Relaxed crystal structures

CaAgAs (Pnma), relaxed in r2SCAN+rVV10:
{"group": "Pnma", "cell": {"a": 7.247, "b": 4.267, "c": 8.201}, "sites": [["Ca", "4c", 0.0336, 0.25, 0.6837], ["Ag", "4c", 0.1341, 0.25, 0.0581], ["As", "4c", 0.2497, 0.25, 0.375]]}

SrAgAs (P63/mmc), relaxed in r2SCAN+rVV10:
{"group": "P6_3/mmc", "cell": {"a": 4.52, "c": 8.291}, "sites": [["Sr", "2a", 0, 0, 0], ["Ag", "2c", "1/3", "2/3", 0.25], ["As", "2d", "1/3", "2/3", 0.75]]}

MgAgAs (Pnma), relaxed in r2SCAN+rVV10:
{"group": "Pnma", "cell": {"a": 6.989, "b": 4.064, "c": 7.926}, "sites": [["Mg", "4c", 0.0495, 0.25, 0.6791], ["Ag", "4c", 0.1226, 0.25, 0.0574], ["As", "4c", 0.2258, 0.25, 0.3739]]}

KCdAs (Pnma), relaxed in r2SCAN:
{"group": "Pnma", "cell": {"a": 8.218, "b": 4.723, "c": 7.995}, "sites": [["K", "4c", 0.0048, 0.25, 0.671], ["Cd", "4c", 0.1534, 0.25, 0.0799], ["As", "4c", 0.3093, 0.25, 0.3944]]}

RbCdAs (Pnma), relaxed in r2SCAN+rVV10:
{"group": "Pnma", "cell": {"a": 8.497, "b": 4.828, "c": 7.848}, "sites": [["Rb", "4c", 0.0007, 0.25, 0.6608], ["Cd", "4c", 0.1522, 0.25, 0.0814], ["As", "4c", 0.3204, 0.25, 0.394]]}

NaZnAs (Pnma), relaxed in r2SCAN:
{"group": "Pnma", "cell": {"a": 7.314, "b": 4.241, "c": 7.435}, "sites": [["Na", "4c", 0.0071, 0.25, 0.6782], ["Zn", "4c", 0.1535, 0.25, 0.0788], ["As", "4c", 0.2936, 0.25, 0.3958]]}

YPdAs (Pnma), relaxed in r2SCAN:
{"group": "Pnma", "cell": {"a": 7.071, "b": 4.122, "c": 7.917}, "sites": [["Y", "4c", 0.0307, 0.25, 0.6923], ["Pd", "4c", 0.1445, 0.25, 0.0627], ["As", "4c", 0.2488, 0.25, 0.3802]]}

YPdAs (Pnma), relaxed in r2SCAN+rVV10:
{"group": "Pnma", "cell": {"a": 7.031, "b": 4.11, "c": 7.891}, "sites": [["Y", "4c", 0.0302, 0.25, 0.6918], ["Pd", "4c", 0.1439, 0.25, 0.0626], ["As", "4c", 0.2495, 0.25, 0.3801]]}

ScPdAs (Pnma), relaxed in r2SCAN:
{"group": "Pnma", "cell": {"a": 6.733, "b": 3.937, "c": 7.732}, "sites": [["Sc", "4c", 0.0383, 0.25, 0.6878], ["Pd", "4c", 0.1384, 0.25, 0.0625], ["As", "4c", 0.238, 0.25, 0.3766]]}

YPtAs (P63/mmc), relaxed in r2SCAN:
{"group": "P6_3/mmc", "cell": {"a": 4.264, "c": 7.743}, "sites": [["Y", "2a", 0, 0, 0], ["Pt", "2c", "1/3", "2/3", 0.25], ["As", "2d", "1/3", "2/3", 0.75]]}

ScNiAs (Pnma), relaxed in r2SCAN+rVV10:
{"group": "Pnma", "cell": {"a": 6.498, "b": 3.85, "c": 7.198}, "sites": [["Sc", "4c", 0.0203, 0.25, 0.6906], ["Ni", "4c", 0.1374, 0.25, 0.0613], ["As", "4c", 0.2615, 0.25, 0.383]]}
